Relaxed structures from a DFT study of the reaction H2* → 2 H* on Si-terminated tetragonal MoSi2(112) precovered with 12.1 Si per nm²

They can include metastable forms and reference structures, such as a clean host or a free molecule. Learned potentials proposed many of the starting structures, and made any amorphous part.

A slab (Mo24Si75), relaxed in rev-vdW-DF2 with the first 48 atoms held:
99
Lattice="12.8556 0 0 -3.222 9.6417 0 0 0 27.5" pbc="T T F"
Si 3.178 3.18 6
Si 9.606 3.18 6
Si -0.039 6.394 6
Si 6.389 6.394 6
Si 3.172 9.608 6
Si 9.6 9.608 6
Si 5.609 2.397 6.673
Si 12.036 2.397 6.673
Si 2.392 5.611 6.673
Si 8.82 5.611 6.673
Si -0.825 8.825 6.673
Si 5.603 8.825 6.673
Mo 1.581 1.583 7.321
Mo 8.009 1.583 7.321
Mo 4.793 4.797 7.321
Mo 11.22 4.797 7.321
Mo 1.576 8.011 7.321
Mo 8.004 8.011 7.321
Si 3.982 0.769 7.968
Si 10.41 0.769 7.968
Si 0.765 3.983 7.968
Si 7.193 3.983 7.968
Si 3.977 7.197 7.968
Si 10.404 7.197 7.968
Si 3.196 3.199 8.641
Si 9.624 3.199 8.641
Si -0.02 6.413 8.641
Si 6.407 6.413 8.641
Si 3.191 9.627 8.641
Si 9.619 9.627 8.641
Mo 5.597 2.385 9.289
Mo 12.024 2.385 9.289
Mo 2.38 5.599 9.289
Mo 8.808 5.599 9.289
Mo -0.836 8.813 9.289
Mo 5.591 8.813 9.289
Si 1.57 1.571 9.937
Si 7.997 1.571 9.937
Si 4.781 4.785 9.937
Si 11.209 4.785 9.937
Si 1.564 7.999 9.937
Si 7.992 7.999 9.937
Si 4 0.787 10.609
Si 10.428 0.787 10.609
Si 0.784 4.001 10.609
Si 7.212 4.001 10.609
Si 3.995 7.215 10.609
Si 10.423 7.215 10.609
Mo 3.181 3.208 11.302
Mo 9.615 3.204 11.305
Mo -0.018 6.395 11.281
Mo 6.397 6.398 11.305
Mo 3.19 9.618 11.267
Mo 9.598 9.613 11.292
Si 5.578 2.403 11.899
Si 12.046 2.38 11.892
Si 2.391 5.617 11.925
Si 8.822 5.587 11.905
Si -0.832 8.812 11.948
Si 5.596 8.808 11.913
Si 1.569 1.577 12.554
Si 8.007 1.574 12.601
Si -1.592 4.834 12.615
Si 4.804 4.851 12.617
Si 1.558 8.021 12.588
Si 8.001 8.047 12.607
Mo 3.994 0.812 13.159
Mo 10.414 0.823 13.184
Mo 0.79 3.985 13.204
Mo -2.375 7.207 13.188
Mo 3.991 7.249 13.194
Mo 7.206 4.001 13.283
Si 9.506 3.103 13.841
Si 0.02 6.381 13.849
Si 3.155 9.617 13.819
Si 3.187 3.193 13.883
Si -3.173 9.499 13.937
Si 6.185 6.425 14.127
Si 8.506 6.171 14.351
Si 5.691 2.239 14.526
Si 11.809 2.712 14.497
Si 2.306 5.776 14.675
Si 5.745 8.95 14.66
Si 1.99 1.072 14.98
Si -1.098 8.18 15.199
Si 1.058 9.259 15.48
Si 11.338 0.447 15.623
Si 3.137 7.942 15.627
Si 1.118 3.222 15.777
Si 8.073 3.356 15.845
Si 6.2 4.815 15.821
Si 10.127 6.5 16.001
Si 4.084 3.723 16.108
Si 10.388 4.08 16.052
Si 7.171 1.16 16.371
Si 4.89 1.556 16.845
Si 11.926 2.445 16.958
Si 2.284 4.992 17.003
Si 5.032 8.766 16.96
